Relaxed surfaces of ScNi2O4 (I41/a)

Miller indices refer to the conventional cell with roughly a = 5.4 Å, c = 9.4 Å. A slab's termination, or an adsorbate's site, needn't be the most stable one. Unless it was free, the lattice is the bulk crystal's, which may come from another functional.

A (101) slab (24 Ni, 48 O and 12 Sc atoms), relaxed in r2SCAN with the first 32 atoms held:
84
Lattice="6.0021 0 0 -1.2441 9.5712 0 0 0 28.3526" pbc="T T F"
O 4.579 3.134 11.628
O 0.956 7.919 11.628
O 0.832 2.259 12.087
O 3.211 7.045 12.087
O 4.46 0.191 12.315
Sc 2.176 0.412 12.304
O 0.837 4.977 12.315
Sc 4.555 5.197 12.304
Ni 1.886 3.533 12.851
Ni 4.265 8.319 12.851
Sc 5.177 1.904 13.463
O 2.897 2.105 13.457
Sc 1.553 6.69 13.463
O -0.726 6.89 13.457
O 0.515 0.06 13.659
O 2.894 4.846 13.659
O 5.169 3.977 14.148
O 1.546 8.763 14.148
O 0.71 2.318 15.108
O 3.089 7.104 15.108
Ni 2.46 1.717 15.204
Ni 0.664 4.155 15.242
Ni 3.691 4.181 15.194
Ni 4.839 6.503 15.204
Ni 3.043 8.94 15.242
Ni 0.068 8.967 15.194
O 4.244 1.189 15.303
O 0.621 5.975 15.303
O 2.2 4.317 16.265
O 4.579 9.103 16.265
O 4.454 3.443 16.725
O 0.831 8.228 16.725
O 3.229 1.095 7.524
O -0.394 5.881 7.524
O 3.072 3.976 7.675
O -0.552 8.761 7.675
Sc 1.083 4.344 8
Sc 3.462 9.13 8
Ni 4.145 2.514 8.255
Ni 0.522 7.3 8.255
Sc 1.691 0.664 8.82
Sc 4.07 5.45 8.82
O 5.343 1.208 8.878
O 1.719 5.993 8.878
O 5.304 3.736 9.004
O 1.681 8.521 9.004
O 1.543 2.795 9.473
O 3.922 7.581 9.473
O 3.118 1.149 10.51
Ni 3.071 2.974 10.546
O -0.506 5.934 10.51
Ni -0.553 7.759 10.546
Ni 4.881 0.61 10.604
Ni 0.069 2.986 10.551
Ni 1.258 5.396 10.604
Ni 2.448 7.772 10.551
O 0.644 0.019 10.651
O 3.023 4.804 10.651
Sc 5.748 1.669 16.866
Sc 2.125 6.455 16.866
O 2.029 1.251 16.965
O 4.408 6.037 16.965
Ni -0.443 4.665 17.515
Ni 1.936 9.451 17.515
Sc 2.738 2.92 17.932
Sc -0.885 7.706 17.932
O 0.569 3.214 18.099
O 2.948 8 18.099
O 4.239 1.231 18.209
O 0.615 6.017 18.209
O 2.487 3.879 19.725
O 4.866 8.664 19.725
Ni 5.166 0.954 19.906
Ni 1.543 5.74 19.906
O 1.084 1.343 20.03
O 3.463 6.129 20.03
Ni 0.707 3.21 20.127
Ni 3.086 7.996 20.127
Ni 4.235 4.484 20.261
Ni 0.612 9.27 20.261
O 4.928 2.824 20.357
O 1.305 7.609 20.357
O 3.676 0.057 20.643
O 0.053 4.842 20.643

A (100) slab (32 Ni, 64 O and 16 Sc atoms), relaxed in r2SCAN with the first 36 atoms held:
112
Lattice="9.3263 0 0 0 10.6886 0 0 0 25.5068" pbc="T T F"
Sc 8.161 1.337 11.417
Ni 4.656 2.715 11.411
Sc 1.166 4.009 11.417
Ni 4.656 5.304 11.423
Sc 8.161 6.682 11.417
Ni 4.656 8.059 11.411
Sc 1.166 9.354 11.417
Ni 4.656 10.649 11.423
O 6.295 2.393 12.236
O 6.295 7.738 12.236
O 3.017 5.064 12.252
O 3.017 10.408 12.252
O 0.699 0.518 12.473
O 8.641 3.174 12.471
O 0.699 5.862 12.473
O 8.641 8.519 12.471
Ni 7.002 4.003 12.712
Ni 7.002 9.348 12.712
Ni 2.339 1.344 12.795
Ni 2.339 6.688 12.795
O 3.977 2.173 13.035
O 5.363 4.829 13.034
O 3.977 7.517 13.035
O 5.363 10.173 13.034
O 7.68 0.283 13.255
O 1.632 2.954 13.27
O 7.68 5.627 13.255
O 1.632 8.298 13.27
Ni 9.319 0.043 14.084
Sc 5.829 1.338 14.09
Ni 9.319 2.632 14.096
Sc 3.497 4.01 14.09
Ni 9.319 5.387 14.084
Sc 5.829 6.682 14.09
Ni 9.319 7.977 14.096
Sc 3.497 9.354 14.09
Ni 3.101 1.145 7.628
O 4.42 2.328 7.612
O 4.434 5.246 7.606
Ni 3.101 6.489 7.628
O 4.42 7.672 7.612
O 4.434 10.591 7.606
O 1.849 2.517 8.091
O 1.849 7.861 8.091
O 7.479 5.262 8.213
O 7.48 10.606 8.213
O 1.957 5.303 8.504
O 1.957 10.648 8.504
Ni 9.304 0.106 8.601
Sc 5.853 1.116 8.621
Sc 3.46 3.817 8.61
Ni 9.304 5.45 8.6
Sc 5.853 6.46 8.621
Sc 3.46 9.161 8.61
Ni 9.291 2.749 8.681
Ni 9.291 8.094 8.681
O 7.377 2.528 9.025
O 7.377 7.872 9.024
Ni 7.017 4.126 9.77
Ni 7.017 9.47 9.769
Ni 2.253 1.48 9.923
Ni 2.253 6.824 9.923
O 0.325 1.458 10.049
O 5.182 3.774 10.004
O 9.017 4.194 10.025
O 0.325 6.803 10.049
O 5.182 9.118 10.004
O 9.017 9.539 10.025
O 4.168 1.138 10.133
O 4.168 6.482 10.133
O 6.512 0.349 10.634
O 2.817 3.196 10.62
O 6.512 5.693 10.634
O 2.817 8.54 10.62
O 7.48 2.151 14.887
O 1.849 4.998 14.873
O 7.48 7.496 14.887
O 1.849 10.342 14.873
O 8.832 4.209 15.374
O 8.831 9.554 15.374
O 4.354 1.153 15.482
O 0.519 1.573 15.503
O 4.988 3.889 15.458
O 4.353 6.497 15.482
O 0.519 6.917 15.503
O 4.988 9.233 15.458
Ni 6.916 3.868 15.583
Ni 6.916 9.212 15.584
Ni 2.354 1.221 15.737
Ni 2.354 6.565 15.737
O 2.714 2.819 16.482
O 2.714 8.164 16.483
Ni 4.628 2.598 16.826
Ni 4.628 7.942 16.826
Sc 8.123 1.531 16.896
Sc 1.19 4.231 16.886
Ni 4.641 5.241 16.906
Sc 8.123 6.875 16.896
Sc 1.19 9.575 16.886
Ni 4.641 10.586 16.906
O 6.62 0.044 17.003
O 6.62 5.388 17.003
O 2.816 0.086 17.293
O 2.816 5.43 17.293
O 6.512 2.831 17.416
O 6.512 8.175 17.416
O 9.097 0.101 17.901
O 9.083 3.02 17.894
Ni 7.764 4.202 17.878
O 9.097 5.445 17.901
O 9.083 8.364 17.895
Ni 7.764 9.547 17.879

A (101) slab (24 Ni, 48 O and 12 Sc atoms), relaxed in r2SCAN with the first 28 atoms held:
84
Lattice="6.0021 0 0 -1.2441 9.5712 0 0 0 28.3236" pbc="T T F"
O 5.169 3.977 12.087
O 1.546 8.763 12.087
O 0.71 2.318 13.048
O 3.089 7.104 13.048
Ni 2.46 1.717 13.144
Ni 3.691 4.181 13.133
Ni 4.839 6.503 13.144
Ni 0.068 8.967 13.133
O 4.244 1.189 13.243
Ni 0.664 4.155 13.181
O 0.621 5.975 13.243
Ni 3.043 8.94 13.181
O 2.2 4.317 14.205
O 4.579 9.103 14.205
O 4.454 3.443 14.664
O 0.831 8.228 14.664
O 2.08 1.375 14.892
Sc -0.204 1.595 14.881
O 4.459 6.161 14.892
Sc 2.175 6.381 14.881
Ni -0.494 4.717 15.428
Ni 1.885 9.503 15.428
Sc 2.797 3.088 16.04
O 0.517 3.288 16.034
Sc -0.826 7.873 16.04
O 2.896 8.074 16.034
O 4.138 1.244 16.236
O 0.515 6.029 16.236
O 1.296 3.5 7.728
O 3.675 8.285 7.728
O 0.047 0.731 7.958
O 2.426 5.517 7.958
Ni 3.114 3.852 8.096
Ni -0.51 8.638 8.097
Ni 4.275 0.345 8.221
Ni 0.652 5.131 8.221
O 3.865 2.201 8.346
O 0.242 6.986 8.346
Ni -0.202 2.586 8.451
Ni 2.177 7.371 8.451
O 4.869 4.451 8.621
O 1.246 9.236 8.621
O 0.736 2.312 10.146
O 3.115 7.098 10.146
O 4.412 0.324 10.246
O 0.789 5.109 10.246
Sc 2.251 0.635 10.401
Sc 4.63 5.42 10.401
Ni 1.8 3.661 10.838
Ni 4.179 8.446 10.838
O 2.936 2.287 11.419
O -0.687 7.073 11.419
Sc 5.232 1.858 11.488
Sc 1.609 6.644 11.488
O 0.548 0.109 11.585
O 2.927 4.894 11.585
O 0.408 0.362 16.724
O 2.787 5.148 16.724
Ni 0.054 2.841 17.748
O 4.319 3.479 17.69
Ni 2.433 7.626 17.748
O 0.696 8.265 17.69
Ni 1.914 0.532 17.801
Ni 4.937 0.576 17.772
Ni 4.293 5.318 17.801
Ni 1.313 5.362 17.772
O 1.839 2.351 17.85
O 4.218 7.137 17.85
O 3.451 0.726 18.853
O -0.172 5.511 18.853
O 2.067 4.589 19.324
O 4.446 9.374 19.324
O 5.63 2.332 19.505
Sc 3.292 2.865 19.529
O 2.007 7.118 19.505
Sc -0.331 7.651 19.529
Ni 0.839 1.023 20.095
Ni 3.218 5.808 20.095
Sc 0.286 3.991 20.342
Sc 2.664 8.777 20.342
O 4.294 4.354 20.663
O 0.671 9.14 20.663
O 1.757 2.445 20.824
O 4.136 7.23 20.824

A (211) slab (40 Ni, 80 O and 20 Sc atoms, net moment 4 μB), relaxed in r2SCAN with the first 46 atoms held:
140
Lattice="9.6517 0 0 1.4136 11.9213 0 0 0 26.4766" pbc="T T F"
O 5.654 0.314 11.239
Sc 7.24 1.797 11.237
O 6.361 6.274 11.239
Sc 7.947 7.758 11.237
O 3.642 5.897 11.385
O 4.349 11.858 11.385
O 9.289 2.475 11.474
O 9.996 8.436 11.474
Ni 2.25 3.35 12.081
Ni 2.957 9.31 12.081
O 4.797 4.17 12.746
O 5.503 10.131 12.746
O 0.796 0.784 12.837
O 1.502 6.745 12.837
O 7.753 0.384 12.97
Sc 6.853 4.866 12.974
O 8.46 6.344 12.97
Sc 7.56 10.826 12.974
Ni 4.814 2.372 13.232
O 6.641 2.595 13.167
Ni 5.521 8.332 13.232
O 7.348 8.556 13.167
O 3.004 2.204 13.342
Ni 9.617 2.391 13.285
Ni 10.026 5.391 13.298
O 3.71 8.164 13.342
Ni 10.324 8.351 13.285
Ni 10.733 11.351 13.298
O 1.922 4.405 13.554
Sc 3.508 5.888 13.553
O 2.629 10.365 13.554
Sc 4.214 11.849 13.553
O 8.855 4.027 13.7
O 9.562 9.988 13.7
O 4.85 0.606 13.789
O 5.557 6.566 13.789
Ni 7.463 1.48 14.396
Ni 8.169 7.44 14.396
O 0.358 2.3 15.061
O 1.064 8.261 15.061
O 6.715 4.875 15.153
O 7.422 10.836 15.153
Sc 2.414 2.996 15.289
O 4.021 4.475 15.286
Sc 3.121 8.957 15.289
O 4.727 10.435 15.286
Ni 1.467 1.214 7.551
O 3.142 2.012 7.866
O 4.077 8.09 8.113
O 10.656 10.39 8.103
O 9.884 4.233 8.18
O 8.248 10.634 8.224
O 3.397 11.458 8.233
O 7.074 4.127 8.329
Ni 3.607 0.185 8.452
Ni 8.582 3.061 8.535
Ni 10.012 6.161 8.515
Ni 9.384 9.246 8.538
Ni 8.31 0.116 8.558
O 5.26 0.675 8.555
Sc 5.51 2.744 8.558
Ni 4.099 6.263 8.644
O 5.905 6.432 8.608
Sc 6.087 8.465 8.595
O 9.82 1.628 8.748
O 2.26 5.804 8.789
O 1.044 7.98 8.801
Sc 2.657 9.352 8.884
O 7.365 1.826 8.968
Sc 2.186 3.736 9.035
O 8.063 8.113 9
O 4.213 4.407 9.069
O 5.519 10.501 9.173
Ni 7.432 11.266 9.711
Ni 6.708 5.222 9.778
O 9.243 6.043 10.313
O 8.501 0.077 10.481
O 2.507 2.245 10.611
O 5.267 2.67 10.557
O 5.925 8.597 10.615
Sc 0.897 0.728 10.741
Sc 1.649 6.719 10.721
O 3.213 8.196 10.657
O 2.166 10.42 10.787
Ni 4.498 4.31 10.938
O 1.457 4.471 10.875
Ni 4.771 7.221 10.941
Ni 4.096 1.303 10.982
O 7.476 4.084 11.029
Ni 9.293 4.293 10.954
O 8.15 10.065 11.022
Ni 9.982 10.233 10.979
Ni 5.165 10.251 10.984
O 2.217 0.726 15.537
Ni 5.572 3.515 15.547
O 2.916 6.684 15.538
Ni 6.272 9.471 15.536
O 8.223 0.336 15.605
Ni 0.395 0.489 15.628
Ni 5.228 0.521 15.605
Ni 5.976 6.502 15.562
O 8.899 6.281 15.706
Ni 1.082 6.464 15.655
Sc 8.753 4.047 15.767
Sc 9.416 10.012 15.807
O 7.172 2.565 15.875
O 5.126 8.108 15.934
O 7.878 8.529 15.856
O 4.427 2.144 15.966
O 1.119 4.605 15.971
O 1.803 10.59 15.991
Ni 4.573 11.567 16.716
Ni 3.817 5.598 16.75
O 6.376 6.531 17.385
O 5.71 0.544 17.467
Sc 7.76 1.204 17.458
Sc 8.452 7.37 17.646
O 9.403 2.822 17.708
O 4.796 4.388 17.749
O 3.131 9.177 17.71
O 5.564 10.352 17.677
O 2.521 3.085 17.761
Ni 1.755 4.753 17.75
O 0.957 6.4 17.818
O 10.163 8.742 17.768
O 9.045 11.004 17.8
O 0.194 0.425 17.903
Ni 1.386 10.441 17.892
Ni 1.356 1.754 17.994
Sc 4.476 2.246 17.968
Ni 2.074 7.765 17.981
Sc 5.155 8.264 17.96
Ni 7.273 10.641 18.038
Ni 6.441 4.852 18.133
O 2.939 0.779 18.161
O 3.647 6.782 18.172
O 7.23 8.804 18.504
O 8.084 5.377 18.641
O 6.698 2.938 18.673
Ni 8.452 3.623 19.048

A (110) slab (16 Ni, 32 O and 8 Sc atoms, net moment 4 μB), relaxed in r2SCAN with the first 25 atoms held:
56
Lattice="6.0021 0 0 1.2436 5.8719 0 0 0 29.863" pbc="T T F"
O 0.779 1.631 11.793
Ni 2.991 0.024 12.141
Ni 1.259 5.841 12.149
O 6.464 4.222 12.566
O 2.737 5.14 12.952
Sc 2.123 2.936 13.119
O 4.407 3.08 13.287
O 3.037 1.045 13.673
Ni 4.786 1.489 14.089
Ni 5.456 4.388 14.098
O 0.568 1.891 14.445
O 6.467 5.744 14.854
Sc 2.745 5.871 15.009
O 2.147 3.668 15.164
O 4.402 4.567 15.573
Ni 3.639 2.905 15.929
Ni 6.614 2.959 15.92
O 2.842 1.286 16.345
O 5.116 2.204 16.731
Sc 5.746 5.871 16.899
O 0.784 0.143 17.066
O 6.66 3.98 17.452
Ni 1.833 1.452 17.877
Ni 2.407 4.425 17.868
O 4.191 4.827 18.225
O 2.182 3.759 7.436
O 4.849 4.43 7.928
Sc 3.161 5.428 7.873
Ni 3.702 2.861 8.249
Ni 6.506 3.216 8.219
O 2.823 1.285 8.66
O 5.141 2.053 9
Sc 4.577 0.024 9.5
O 0.775 0.089 9.472
O 6.665 3.954 9.978
Ni 1.83 1.455 10.296
Ni 2.429 4.356 10.308
O 4.202 4.83 10.628
O 2.863 2.768 11.075
Sc 5.139 2.938 11.228
O 4.526 0.748 11.392
O 2.823 2.806 18.651
Sc 5.087 2.948 18.691
O 4.417 0.834 18.968
O 0.709 1.657 19.355
Ni 2.883 0.089 19.643
Ni 5.83 0.047 19.81
O 6.211 4.243 19.965
O 2.582 5.019 20.036
Sc 1.876 2.935 20.732
O 2.892 1.146 21.153
O 3.817 3.41 21.637
O 5.223 0.174 21.717
Ni 4.559 1.813 21.696
Ni 5.407 4.451 21.702
O 6.216 2.736 22.035

A (110) slab (16 Ni, 32 O and 8 Sc atoms, net moment 5.1 μB), relaxed in r2SCAN with the first 25 atoms held:
56
Lattice="6.0021 0 0 1.2436 5.8719 0 0 0 29.863" pbc="T T F"
O 0.779 1.631 11.793
Ni 2.991 0.024 12.141
Ni 1.259 5.841 12.149
O 6.464 4.222 12.566
O 2.737 5.14 12.952
Sc 2.123 2.936 13.119
O 4.407 3.08 13.287
O 3.037 1.045 13.673
Ni 4.786 1.489 14.089
Ni 5.456 4.388 14.098
O 0.568 1.891 14.445
O 6.467 5.744 14.854
Sc 2.745 5.871 15.009
O 2.147 3.668 15.164
O 4.402 4.567 15.573
Ni 3.639 2.905 15.929
Ni 6.614 2.959 15.92
O 2.842 1.286 16.345
O 5.116 2.204 16.731
Sc 5.746 5.871 16.899
O 0.784 0.143 17.066
O 6.66 3.98 17.452
Ni 1.833 1.452 17.877
Ni 2.407 4.425 17.868
O 4.191 4.827 18.225
O 2.141 3.843 7.453
Sc 3.13 5.521 7.838
O 4.807 4.507 7.927
Ni 3.657 2.95 8.257
Ni 6.48 3.256 8.251
O 2.773 1.37 8.621
O 5.089 2.124 9.014
O 0.744 0.143 9.446
Sc 4.529 0.083 9.5
O 6.621 4.035 9.988
Ni 1.786 1.515 10.255
Ni 2.39 4.418 10.316
O 4.175 4.86 10.616
O 2.827 2.812 11.06
Sc 5.126 2.966 11.234
O 4.52 0.767 11.403
O 2.828 2.805 18.642
Sc 5.09 2.949 18.698
O 4.418 0.833 18.966
O 0.711 1.657 19.354
Ni 2.884 0.088 19.642
Ni 5.831 0.046 19.806
O 6.212 4.243 19.964
O 2.582 5.015 20.029
Sc 1.872 2.931 20.741
O 2.892 1.144 21.152
O 3.816 3.409 21.635
O 5.23 0.177 21.712
Ni 4.56 1.813 21.693
Ni 5.405 4.456 21.702
O 6.214 2.736 22.033
